Relaxed structures from a DFT study of an N vacancy near the interface of Si3N4 on the polar faces of GaN

They can include metastable forms and reference structures, such as a clean host or a free molecule. Learned potentials proposed many of the starting structures, and made any amorphous part.

A reaction's end (Ga75H22N145Si50, charge +2), relaxed in r2SCAN:
292
Lattice="11.4786 0 0 -0.4415 11.4701 0 -0.2932 -0.2245 23.9293" pbc="T T T"
H 7.254 10.291 0.028
N 10.16 1.229 0.448
N 0.033 6.629 0.549
N 9.184 4.403 0.692
N 1.687 0.43 0.848
N 6.995 1.964 0.803
N 3.84 2.712 0.846
N 0.762 3.565 0.844
N 6.132 4.98 0.772
N 2.169 8.855 0.84
N 10.54 9.633 0.791
N 4.304 11.09 0.786
N 3.058 5.775 0.874
N 8.306 7.353 0.936
N 5.267 8.077 0.904
N 7.42 10.4 1.017
Ga 8.738 2.497 1.255
Ga 9.234 10.969 1.321
Ga 6.533 0.27 1.45
Ga 0.404 1.676 1.362
Ga 5.694 3.169 1.413
Ga 10.95 4.873 1.426
Ga 4.753 6.261 1.421
Ga 1.785 7.028 1.37
Ga 10.135 7.839 1.355
Ga 0.843 10.181 1.391
Ga 3.374 0.899 1.459
Ga 2.584 4.084 1.47
Ga 7.847 5.559 1.467
Ga 3.918 9.336 1.498
Ga 7.001 8.612 1.567
N 0.357 1.738 3.344
N 8.799 2.502 3.277
N 10.968 4.831 3.349
N 10.108 7.844 3.321
N 9.222 10.934 3.305
N 6.537 0.192 3.407
N 3.476 0.945 3.412
N 5.657 3.258 3.375
N 2.571 4 3.415
N 7.878 5.547 3.39
N 4.817 6.314 3.395
N 1.693 7.087 3.362
N 3.911 9.361 3.421
N 0.816 10.12 3.37
N 7.006 8.609 3.474
Ga 1.683 0.448 3.985
Ga 10.093 1.233 3.991
Ga 7.015 1.993 3.957
Ga 3.904 2.731 4.024
Ga 0.804 3.506 3.995
Ga 9.212 4.264 3.985
Ga 6.105 5.026 4.021
Ga 3.026 5.804 3.982
Ga -0.05 6.599 4.019
Ga 8.354 7.331 4.02
Ga 2.123 8.859 4.023
Ga 10.532 9.644 3.976
Ga 7.459 10.424 4.008
Ga 5.232 8.081 4.059
Ga 4.347 11.155 4.053
N 7.011 1.982 5.936
N 9.217 4.27 5.946
N 10.53 9.642 5.948
N 1.689 0.452 5.968
N 10.094 1.216 5.965
N 3.906 2.739 5.98
N 0.81 3.507 5.959
N 6.121 5.028 5.97
N 3.023 5.803 5.958
N -0.065 6.579 5.978
N 8.347 7.34 5.971
N 5.233 8.093 6.001
N 2.131 8.871 5.985
N 7.459 10.409 5.97
N 4.347 11.156 6.004
Ga 6.564 0.205 6.591
Ga 3.45 0.963 6.609
Ga 0.38 1.728 6.614
Ga 8.765 2.486 6.582
Ga 5.677 3.238 6.584
Ga 2.58 4.016 6.586
Ga 10.982 4.782 6.587
Ga 7.888 5.549 6.564
Ga 4.79 6.295 6.588
Ga 1.714 7.08 6.592
Ga 10.105 7.874 6.596
Ga 7.009 8.621 6.577
Ga 3.9 9.369 6.602
Ga 0.808 10.149 6.614
Ga 9.219 10.906 6.609
N 8.763 2.487 8.546
N 5.672 3.231 8.546
N 7.887 5.564 8.519
N 4.797 6.284 8.546
N 7.006 8.62 8.539
N 6.553 0.189 8.564
N 3.451 0.964 8.574
N 0.389 1.725 8.598
N 2.581 4.008 8.555
N 10.995 4.785 8.557
N 1.716 7.081 8.559
N 10.111 7.898 8.57
N 3.898 9.354 8.554
N 0.811 10.146 8.612
N 9.222 10.898 8.591
Ga 9.207 4.286 9.117
Ga 6.13 5.009 9.144
Ga -0.062 6.591 9.126
Ga 8.341 7.35 9.121
Ga 5.238 8.076 9.125
Ga 10.091 1.221 9.192
Ga 6.995 1.972 9.181
Ga 3.903 2.744 9.205
Ga 0.841 3.505 9.226
Ga 3.03 5.782 9.165
Ga 2.142 8.864 9.194
Ga 7.445 10.397 9.187
Ga 4.324 11.143 9.16
Ga 1.712 0.452 9.26
Ga 10.543 9.666 9.277
N 10.071 1.229 11.142
N 9.203 4.326 11.056
N 6.147 4.979 11.11
N 3.03 5.776 11.131
N -0.069 6.622 11.09
N 8.362 7.369 11.076
N 5.251 8.04 11.073
N 4.278 11.095 11.105
N 6.993 1.954 11.159
N 3.901 2.755 11.171
N 0.837 3.518 11.239
N 2.149 8.834 11.18
N 7.434 10.39 11.167
N 1.727 0.446 11.254
N 10.553 9.708 11.432
Ga 10.965 4.827 11.634
Ga 6.475 0.154 11.714
Ga 8.771 2.544 11.687
Ga 7.873 5.595 11.682
Ga 4.815 6.249 11.7
Ga 1.716 7.024 11.672
Ga 6.994 8.592 11.688
Ga 3.947 9.29 11.717
Ga 5.67 3.211 11.774
Ga 10.087 7.866 11.765
Ga 3.503 0.969 11.857
Ga 0.351 1.71 11.856
Ga 2.61 4.031 11.921
Ga 9.114 11.009 11.895
Ga 0.953 10.156 11.959
H 3.774 1.125 13.446
H 0.22 1.509 13.394
H 0.856 8.204 13.356
N 6.083 -0.021 13.546
N 8.942 2.933 13.544
N 10.783 5.175 13.582
N 8.118 5.768 13.621
N 5.015 6.107 13.603
N 6.984 8.272 13.584
N 1.284 7.322 13.675
N 4.1 8.707 13.745
N 2.919 4.332 13.797
N 9.017 -0.014 13.943
N 5.554 3.137 13.861
H -0.021 4.512 14.05
N 1.611 9.849 13.976
H 6.523 3.378 14.099
Si 9.147 4.527 14.089
H 4.352 9.661 14.071
Si 8.318 7.365 14.171
Si 5.494 7.605 14.208
Si -0.344 6.764 14.282
Si 4.541 4.653 14.359
H 0.44 2.648 14.45
Si 2.491 8.441 14.548
H 9.312 10.967 14.502
Si 5.563 1.32 14.567
Si 6.943 11.185 14.617
Si 8.823 1.704 14.718
N 0.53 3.414 15.126
N 7.236 1.379 15.261
Si 2.163 3.905 15.265
Si 0.909 10.615 15.274
N 1.506 0.817 15.515
N 10.683 10.616 15.678
N 3.356 2.741 15.831
N 9.197 4.314 15.752
N 8.513 7.914 15.807
N 4.639 0.45 15.902
N 10.091 1.821 15.907
N 5.722 7.643 15.912
N 6.581 10.181 15.92
N -0.42 6.787 16.001
N 4.695 4.838 16.084
Si 10.607 3.44 16.184
N 2.837 8.032 16.174
Si -0.117 0.786 16.294
Si 3.011 1.183 16.288
H 9.027 5.093 16.376
N 1.938 5.274 16.372
Si 7.048 8.616 16.441
Si 9.8 7.596 16.924
Si 4.409 7.919 16.93
N 1.311 10.017 16.899
Si 5.27 10.875 16.931
Si 4.525 3.343 16.981
H 6.418 2.073 17.07
Si 3.433 5.396 17.203
Si 0.494 5.73 17.171
Si -0.344 10.187 17.314
N 4.262 9.569 17.536
N 11.072 4.202 17.611
Si 2.529 9.169 17.64
N 5.678 2.359 17.716
H 6.808 6.031 17.835
N 2.584 1.356 17.928
N 10.308 8.912 17.947
N -0.142 0.303 18.004
N 9.384 6.427 18.078
N 4.06 6.692 18.104
N 7.109 8.765 18.146
N 6.85 0.122 18.171
N 3.469 4.001 18.184
H 2.061 0.607 18.356
N 0.597 6.748 18.574
H 8.719 2.132 18.713
Si 7.916 5.976 18.802
Si 2.666 2.728 18.946
Si 7.373 10.365 18.887
N 9.652 2.196 19.111
Si 10.059 3.875 19.067
Si 5.898 1.275 19.159
N 8.357 4.416 19.339
N 2.105 8.842 19.344
Si 10.367 0.678 19.433
Si 10.56 6.505 19.376
N 8.981 10.668 19.503
Si 6.507 8.12 19.727
Si 10.105 9.293 19.662
Si 4.279 6.266 19.838
N 4.971 -0.075 19.947
N 1.296 3.021 19.972
Si 1.6 7.26 19.951
N 3.826 2.291 20.107
N 10.933 4.974 20.071
N 5.425 4.893 20.162
N 7.498 6.851 20.247
N 2.561 5.853 20.266
N 9.891 7.762 20.314
N 4.896 7.918 20.266
N 6.64 9.75 20.315
N 6.405 2.467 20.37
Si 7.118 4.028 20.449
N 2.141 0.316 20.508
Si 1.126 4.645 20.626
N -0.029 9.884 20.604
Si 1.718 10.062 20.6
Si 3.775 0.734 20.801
Si 4.897 3.361 20.764
Si 4.779 9.732 20.81
N 10.989 0.927 21.14
Si 1.129 1.591 21.067
H -0.389 10.698 21.121
Si 8.693 7.363 21.48
H 0.16 8.225 21.521
N 0.698 7.359 21.556
N 3.137 9.871 21.681
Si 7.259 10.093 21.922
N 8.362 0.282 22.146
N 7.362 4.298 22.18
N 0.772 4.825 22.328
N 8.205 8.743 22.317
N 4.515 3.633 22.417
N 9.547 6.02 22.364
N 5.529 10.143 22.404
H 7.56 0.822 22.496
N 4.079 0.936 22.474
Si 9.8 1.254 22.512
N 1.676 2.296 22.544
N 10.121 3.029 22.522
H 5.491 6.115 22.567
Si -0.164 6.233 22.66
Si 8.969 4.39 22.846
Si 5.785 4.72 22.954
Si 4.052 10.825 22.968
Si 3.429 2.401 23.056
Si 0.38 3.347 23.053
H 1.934 8.63 23.747
H 10.179 9.394 23.699
H 5.013 7.906 23.813
H 7.956 7.278 23.854

A reaction's end (Ga75H22N145Si50, charge +2), relaxed in r2SCAN:
292
Lattice="11.4786 0 0 -0.4415 11.4701 0 -0.2932 -0.2245 23.9293" pbc="T T T"
H 7.277 10.289 0.021
N 10.149 1.229 0.45
N 0.018 6.632 0.56
N 9.169 4.405 0.689
N 1.678 0.436 0.843
N 6.985 1.972 0.793
N 3.833 2.718 0.836
N 0.748 3.566 0.85
N 6.121 4.987 0.763
N 2.16 8.86 0.836
N 10.532 9.638 0.792
N 4.293 11.102 0.764
N 3.048 5.78 0.868
N 8.298 7.36 0.938
N 5.259 8.085 0.897
N 7.414 10.405 1.014
Ga 8.728 2.501 1.257
Ga 9.227 10.974 1.329
Ga 6.524 0.276 1.437
Ga 0.395 1.678 1.368
Ga 5.686 3.175 1.41
Ga 10.937 4.876 1.43
Ga 4.742 6.269 1.417
Ga 1.778 7.034 1.373
Ga 10.125 7.846 1.363
Ga 0.836 10.186 1.392
Ga 3.365 0.906 1.456
Ga 2.575 4.09 1.469
Ga 7.836 5.565 1.465
Ga 3.912 9.348 1.486
Ga 6.991 8.618 1.567
N 0.354 1.746 3.345
N 8.796 2.511 3.275
N 10.105 7.854 3.325
N 9.221 10.943 3.308
N 6.534 0.203 3.396
N 3.474 0.955 3.406
N 5.655 3.267 3.371
N 2.569 4.008 3.413
N 10.965 4.839 3.35
N 7.875 5.556 3.388
N 4.814 6.323 3.389
N 1.691 7.096 3.36
N 3.909 9.373 3.41
N 0.814 10.129 3.369
N 7.003 8.618 3.473
Ga 1.683 0.456 3.986
Ga 10.09 1.244 3.994
Ga 7.013 2.001 3.956
Ga 3.903 2.741 4.025
Ga 0.802 3.515 3.999
Ga 9.21 4.273 3.986
Ga 6.102 5.036 4.02
Ga 3.024 5.813 3.983
Ga -0.052 6.609 4.021
Ga 8.351 7.341 4.022
Ga 2.123 8.869 4.021
Ga 10.532 9.653 3.981
Ga 7.455 10.435 4.005
Ga 5.227 8.091 4.055
Ga 4.347 11.165 4.05
N 7.017 1.997 5.934
N 9.224 4.284 5.945
N 1.694 0.465 5.965
N 10.098 1.233 5.965
N 3.912 2.752 5.981
N 0.814 3.519 5.962
N 6.124 5.04 5.968
N 3.027 5.814 5.956
N -0.06 6.593 5.977
N 8.351 7.352 5.973
N 5.231 8.104 5.996
N 2.136 8.883 5.978
N 10.535 9.655 5.952
N 7.46 10.424 5.964
N 4.352 11.169 6
Ga 6.568 0.221 6.593
Ga 3.455 0.974 6.61
Ga 0.387 1.738 6.617
Ga 8.771 2.503 6.587
Ga 5.684 3.251 6.588
Ga 2.585 4.03 6.591
Ga 10.989 4.798 6.591
Ga 7.893 5.557 6.564
Ga 4.792 6.306 6.592
Ga 1.719 7.095 6.594
Ga 10.112 7.886 6.603
Ga 7.008 8.636 6.567
Ga 3.901 9.382 6.604
Ga 0.818 10.161 6.615
Ga 9.221 10.922 6.605
N 7.901 5.57 8.515
N 4.805 6.295 8.549
N 7.006 8.64 8.522
N 6.565 0.211 8.566
N 3.46 0.977 8.574
N 0.402 1.733 8.6
N 8.777 2.514 8.552
N 5.688 3.247 8.551
N 2.593 4.024 8.559
N 11.013 4.808 8.56
N 1.727 7.099 8.553
N 10.123 7.914 8.582
N 3.903 9.37 8.553
N 0.831 10.16 8.606
N 9.226 10.922 8.581
Ga 9.233 4.31 9.136
Ga -0.035 6.608 9.144
Ga 8.333 7.363 9.095
Ga 5.241 8.092 9.12
Ga 10.1 1.242 9.193
Ga 7.015 1.993 9.192
Ga 3.918 2.757 9.196
Ga 0.849 3.516 9.223
Ga 6.146 5.026 9.152
Ga 3.031 5.805 9.181
Ga 2.151 8.872 9.218
Ga 7.453 10.411 9.18
Ga 4.336 11.157 9.159
Ga 1.727 0.458 9.274
Ga 10.559 9.703 9.258
N 8.348 7.388 11.036
N 10.083 1.253 11.14
N 9.259 4.361 11.08
N 6.18 5.002 11.122
N 3.022 5.803 11.135
N -0.046 6.665 11.123
N 5.255 8.055 11.063
N 4.3 11.112 11.104
N 7.03 1.98 11.178
N 3.928 2.763 11.161
N 0.847 3.525 11.229
N 2.168 8.844 11.191
N 7.445 10.403 11.159
N 1.747 0.438 11.275
N 10.567 9.753 11.386
Ga 10.081 7.925 11.596
Ga 6.496 0.173 11.713
Ga 8.811 2.585 11.716
Ga 11.024 4.878 11.677
Ga 7.917 5.618 11.699
Ga 4.816 6.263 11.684
Ga 6.992 8.605 11.679
Ga 3.961 9.307 11.726
Ga 3.524 0.979 11.842
Ga 0.37 1.711 11.846
Ga 5.696 3.233 11.771
Ga 1.724 7.068 11.814
Ga 2.621 4.041 11.866
Ga 9.124 11.031 11.878
Ga 0.965 10.123 12.014
H 0.22 1.486 13.381
N 6.091 -0.028 13.539
H 3.872 1.16 13.455
H 9.618 8.064 13.451
N 9.039 2.991 13.573
N 8.305 5.835 13.602
N 4.995 6.105 13.592
N 6.955 8.263 13.57
N 11.043 5.147 13.686
N 4.13 8.744 13.745
N 2.898 4.238 13.762
N 1.635 7.118 13.759
N 9.02 0.014 13.932
N 5.553 3.162 13.856
H 0.045 4.263 13.929
N 1.58 9.802 13.956
H 6.513 3.407 14.12
Si 9.301 4.6 14.126
Si 8.343 7.45 14.131
H 4.405 9.687 14.075
Si 5.485 7.607 14.198
Si 4.509 4.647 14.313
Si 5.529 1.316 14.534
H 0.407 2.458 14.525
Si 2.506 8.415 14.479
H 9.311 10.991 14.488
Si 6.949 11.21 14.615
Si 8.822 1.735 14.713
Si 0.619 6.245 14.745
N 7.223 1.412 15.231
N 0.54 3.221 15.197
Si 2.16 3.73 15.197
Si 0.895 10.55 15.265
N 1.511 0.75 15.514
N 10.673 10.576 15.694
N 3.366 2.671 15.811
N 9.262 4.329 15.783
N 8.546 7.912 15.798
N 4.643 0.422 15.904
N 5.74 7.636 15.907
N 6.601 10.186 15.912
N 10.049 1.769 15.957
N 4.587 4.852 16.038
N 1.753 5.291 16.142
N -0.334 6.739 16.084
Si 10.607 3.369 16.229
N 2.843 8 16.158
Si -0.124 0.744 16.298
Si 3.01 1.116 16.296
H 9.115 5.098 16.424
Si 7.073 8.613 16.425
Si 9.838 7.577 16.901
Si 4.415 7.917 16.908
N 1.314 9.977 16.901
Si 5.275 10.861 16.918
Si 4.439 3.374 16.974
H 6.34 2.148 17.055
Si 3.323 5.465 17.081
Si 0.405 5.651 17.29
Si -0.333 10.16 17.327
N 4.267 9.556 17.53
Si 2.534 9.128 17.636
N 5.6 2.4 17.718
N 11.075 4.118 17.673
H 6.826 6.029 17.803
N 2.545 1.355 17.92
N -0.142 0.277 18.018
N 10.333 8.875 17.958
N 3.26 4.053 18.072
N 9.411 6.408 18.073
N 3.992 6.683 18.071
N 7.114 8.768 18.132
N 6.842 0.139 18.159
H 2.037 0.605 18.365
N 0.611 6.684 18.647
H 8.715 2.087 18.687
Si 7.924 5.969 18.783
Si 2.585 2.744 18.92
Si 7.362 10.368 18.874
Si 5.876 1.284 19.136
N 9.619 2.158 19.148
Si 10.031 3.832 19.123
N 8.339 4.401 19.328
N 2.092 8.823 19.349
Si 10.359 0.648 19.446
Si 10.544 6.49 19.416
N 8.971 10.644 19.501
Si 6.497 8.118 19.704
Si 10.1 9.275 19.66
Si 4.253 6.256 19.807
N 4.941 -0.057 19.917
N 1.244 3.013 19.983
Si 1.605 7.25 20.003
N 3.782 2.333 20.061
N 5.398 4.886 20.11
N 10.893 4.952 20.107
N 7.49 6.846 20.224
N 4.881 7.909 20.227
N 2.564 5.844 20.31
N 9.878 7.754 20.33
N 6.614 9.752 20.295
N 6.371 2.466 20.357
Si 7.092 4.024 20.434
N 2.122 0.32 20.497
N -0.037 9.872 20.604
Si 1.708 10.062 20.59
Si 4.867 3.372 20.745
Si 1.101 4.637 20.65
Si 3.751 0.768 20.763
Si 4.759 9.738 20.787
Si 1.105 1.58 21.078
H -0.402 10.675 21.135
N 10.973 0.907 21.156
Si 8.666 7.356 21.483
H 0.154 8.228 21.542
N 0.685 7.358 21.586
N 3.122 9.869 21.667
Si 7.233 10.093 21.907
N 8.343 0.278 22.144
N 7.342 4.299 22.164
N 0.75 4.824 22.346
N 8.167 8.737 22.307
N 4.063 0.951 22.44
N 4.495 3.642 22.4
N 9.525 6.021 22.374
N 5.507 10.152 22.38
H 7.542 0.818 22.494
Si 9.782 1.246 22.518
N 1.659 2.298 22.545
N 10.102 3.023 22.521
H 5.475 6.113 22.544
Si -0.185 6.233 22.682
Si 8.948 4.387 22.844
Si 5.768 4.722 22.947
Si 4.034 10.838 22.944
Si 3.414 2.408 23.048
Si 0.359 3.342 23.062
H 1.921 8.632 23.743
H 10.173 9.4 23.7
H 5.009 7.913 23.806
H 7.95 7.286 23.856

A reaction's end (Ga75H22N145Si50, charge +2), relaxed in r2SCAN:
292
Lattice="11.4786 0 0 -0.4415 11.4701 0 -0.2932 -0.2245 23.9293" pbc="T T T"
H 7.249 10.295 0.025
N 10.157 1.231 0.447
N 0.029 6.63 0.547
N 9.18 4.405 0.69
N 1.683 0.432 0.847
N 6.991 1.965 0.804
N 3.837 2.713 0.843
N 0.759 3.566 0.842
N 6.129 4.981 0.769
N 2.164 8.857 0.839
N 10.537 9.635 0.791
N 4.301 11.09 0.783
N 3.054 5.776 0.872
N 8.302 7.355 0.935
N 5.262 8.078 0.903
N 7.416 10.401 1.015
Ga 8.735 2.499 1.255
Ga 9.23 10.971 1.321
Ga 6.528 0.271 1.449
Ga 0.401 1.678 1.363
Ga 5.689 3.171 1.413
Ga 10.947 4.874 1.425
Ga 4.748 6.262 1.42
Ga 1.781 7.03 1.37
Ga 10.132 7.84 1.354
Ga 0.839 10.183 1.391
Ga 3.37 0.9 1.458
Ga 2.58 4.085 1.47
Ga 7.843 5.56 1.466
Ga 3.914 9.338 1.497
Ga 6.996 8.613 1.565
N 0.353 1.741 3.345
N 8.795 2.505 3.278
N 10.964 4.833 3.348
N 10.103 7.846 3.321
N 9.217 10.937 3.305
N 6.53 0.195 3.407
N 3.47 0.947 3.411
N 5.651 3.26 3.376
N 2.566 4.002 3.416
N 7.873 5.548 3.39
N 4.811 6.316 3.395
N 1.688 7.09 3.361
N 3.904 9.364 3.42
N 0.811 10.123 3.37
N 7 8.612 3.473
Ga 1.678 0.449 3.987
Ga 10.089 1.235 3.992
Ga 7.01 1.995 3.955
Ga 3.897 2.733 4.026
Ga 0.799 3.509 3.999
Ga 9.209 4.267 3.986
Ga 6.099 5.029 4.021
Ga 3.019 5.807 3.983
Ga -0.055 6.602 4.019
Ga 8.349 7.334 4.019
Ga 2.116 8.862 4.026
Ga 10.528 9.647 3.976
Ga 7.454 10.427 4.007
Ga 5.225 8.084 4.058
Ga 4.34 11.157 4.055
N 7.005 1.986 5.935
N 9.214 4.274 5.95
N 10.525 9.646 5.947
N 1.682 0.454 5.971
N 10.091 1.22 5.966
N 3.897 2.742 5.984
N 0.805 3.511 5.966
N 6.113 5.032 5.973
N 3.014 5.807 5.959
N -0.07 6.583 5.976
N 8.341 7.344 5.972
N 5.223 8.096 6
N 2.122 8.874 5.986
N 7.453 10.414 5.969
N 4.338 11.159 6.006
Ga 6.555 0.208 6.589
Ga 3.44 0.964 6.615
Ga 0.377 1.73 6.62
Ga 8.76 2.487 6.578
Ga 5.669 3.239 6.581
Ga 2.574 4.023 6.594
Ga 10.98 4.791 6.592
Ga 7.881 5.552 6.561
Ga 4.778 6.3 6.589
Ga 1.706 7.085 6.6
Ga 10.102 7.879 6.597
Ga 6.999 8.626 6.57
Ga 3.889 9.372 6.606
Ga 0.801 10.152 6.624
Ga 9.215 10.909 6.611
N 8.757 2.489 8.544
N 5.662 3.23 8.545
N 7.88 5.566 8.52
N 4.782 6.288 8.548
N 6.993 8.627 8.531
N 6.543 0.193 8.562
N 3.438 0.965 8.582
N 0.387 1.728 8.608
N 2.577 4.02 8.566
N 10.996 4.799 8.566
N 1.704 7.087 8.563
N 10.107 7.907 8.566
N 3.885 9.356 8.557
N 0.802 10.148 8.62
N 9.217 10.902 8.591
Ga 9.21 4.286 9.099
Ga 6.114 5.01 9.126
Ga 8.336 7.365 9.098
Ga 5.226 8.081 9.123
Ga 10.087 1.223 9.192
Ga 6.988 1.974 9.176
Ga 3.892 2.746 9.206
Ga 0.838 3.51 9.231
Ga 3.012 5.799 9.192
Ga -0.068 6.612 9.153
Ga 2.129 8.864 9.217
Ga 7.439 10.403 9.177
Ga 4.314 11.143 9.161
Ga 1.703 0.445 9.285
Ga 10.536 9.668 9.297
N 9.211 4.326 11.049
N 8.343 7.38 11.049
N 10.065 1.239 11.143
N 6.142 4.974 11.1
N -0.091 6.656 11.117
N 5.237 8.041 11.072
N 4.27 11.094 11.107
N 6.991 1.955 11.157
N 3.89 2.756 11.175
N 3.013 5.805 11.157
N 2.137 8.837 11.189
N 7.429 10.396 11.155
N 1.714 0.428 11.289
N 0.833 3.527 11.25
N 10.536 9.714 11.427
Ga 10.972 4.853 11.615
Ga 7.883 5.603 11.564
Ga 6.469 0.15 11.707
Ga 8.766 2.547 11.683
Ga 4.809 6.249 11.699
Ga 6.974 8.602 11.669
Ga 3.928 9.286 11.727
Ga 5.662 3.203 11.765
Ga 1.684 7.059 11.784
Ga 10.049 7.89 11.826
Ga 3.494 0.964 11.852
Ga 0.348 1.71 11.863
Ga 2.608 4.051 11.921
Ga 9.111 11.012 11.884
Ga 0.934 10.111 12.027
H 0.182 1.535 13.4
N 6.08 -0.044 13.534
H 3.842 1.142 13.457
N 8.923 2.957 13.548
N 10.745 5.227 13.575
N 8.085 5.802 13.623
N 5.136 6.066 13.61
N 6.976 8.288 13.568
N 1.417 7.13 13.738
N 4.062 8.663 13.739
N 2.945 4.323 13.797
N 9.012 -0.004 13.937
N 5.557 3.126 13.85
H 7.096 5.649 13.888
H -0.077 4.514 14.031
N 1.562 9.802 13.97
H 6.533 3.315 14.099
Si 9.163 4.536 14.097
Si 8.453 7.556 14.083
H 4.286 9.608 14.099
Si 5.492 7.622 14.206
Si -0.097 6.715 14.327
H 0.429 2.668 14.428
Si 4.553 4.631 14.361
Si 5.519 1.292 14.536
Si 2.408 8.363 14.506
H 9.311 10.98 14.494
Si 6.935 11.186 14.61
Si 8.807 1.706 14.713
N 0.516 3.449 15.089
N 7.216 1.38 15.24
Si 2.165 3.908 15.257
Si 0.898 10.603 15.261
N 1.496 0.815 15.495
N 10.671 10.62 15.679
N 3.345 2.733 15.829
N 9.193 4.341 15.756
N 8.54 7.953 15.781
N 4.624 0.437 15.895
N 10.086 1.835 15.893
N 5.725 7.644 15.907
N 6.579 10.181 15.913
N -0.39 6.797 16.007
N 4.707 4.822 16.082
Si 10.605 3.449 16.177
N 2.822 8.034 16.168
Si -0.124 0.788 16.282
Si 2.998 1.173 16.281
H 9.061 5.13 16.38
N 1.944 5.259 16.383
Si 7.057 8.617 16.429
Si 9.814 7.613 16.91
Si 4.397 7.919 16.913
N 1.308 10.032 16.895
Si 5.264 10.867 16.924
Si 4.521 3.327 16.978
H 6.405 2.051 17.052
Si 3.446 5.389 17.202
Si 0.509 5.725 17.185
Si -0.344 10.199 17.314
N 4.26 9.565 17.531
N 11.073 4.201 17.606
Si 2.523 9.164 17.619
N 5.675 2.343 17.706
H 6.811 6.033 17.819
N 2.576 1.355 17.922
N 10.323 8.914 17.946
N -0.149 0.316 17.997
N 9.388 6.435 18.056
N 4.07 6.689 18.096
N 7.118 8.762 18.136
N 6.85 0.117 18.164
N 3.476 3.994 18.183
H 2.069 0.601 18.361
N 0.601 6.744 18.579
H 8.706 2.136 18.729
Si 7.92 5.983 18.786
Si 2.664 2.725 18.943
Si 7.376 10.363 18.878
N 9.646 2.198 19.11
Si 10.055 3.874 19.066
Si 5.901 1.27 19.153
N 8.357 4.422 19.328
N 2.102 8.843 19.335
Si 10.364 0.68 19.43
Si 10.559 6.507 19.367
N 8.983 10.668 19.497
Si 6.507 8.121 19.716
Si 10.109 9.294 19.659
Si 4.281 6.268 19.831
N 4.972 -0.074 19.943
N 1.293 3.023 19.967
Si 1.603 7.263 19.953
N 3.823 2.29 20.106
N 10.929 4.974 20.065
N 5.425 4.893 20.157
N 7.499 6.851 20.234
N 2.563 5.855 20.263
N 9.89 7.761 20.306
N 4.897 7.919 20.259
N 6.641 9.749 20.306
N 6.405 2.47 20.358
Si 7.115 4.036 20.439
N 2.14 0.316 20.503
Si 1.125 4.647 20.622
N -0.029 9.884 20.603
Si 1.718 10.062 20.592
Si 3.775 0.732 20.798
Si 4.897 3.36 20.758
Si 4.779 9.732 20.803
N 10.988 0.928 21.137
Si 1.128 1.591 21.063
H -0.388 10.698 21.122
Si 8.692 7.361 21.473
H 0.162 8.228 21.521
N 0.698 7.361 21.556
N 3.137 9.872 21.674
Si 7.258 10.091 21.916
N 8.362 0.281 22.142
N 7.362 4.301 22.173
N 0.769 4.826 22.323
N 8.203 8.74 22.31
N 4.516 3.631 22.412
N 9.546 6.021 22.36
N 5.529 10.143 22.397
H 7.559 0.82 22.492
N 4.078 0.935 22.471
Si 9.799 1.254 22.51
N 1.675 2.298 22.54
N 10.119 3.029 22.52
H 5.49 6.115 22.563
Si -0.166 6.234 22.658
Si 8.966 4.39 22.843
Si 0.378 3.348 23.05
Si 5.783 4.72 22.95
Si 4.052 10.824 22.964
Si 3.428 2.401 23.053
H 1.929 8.631 23.746
H 10.176 9.396 23.699
H 5.008 7.907 23.812
H 7.953 7.279 23.853
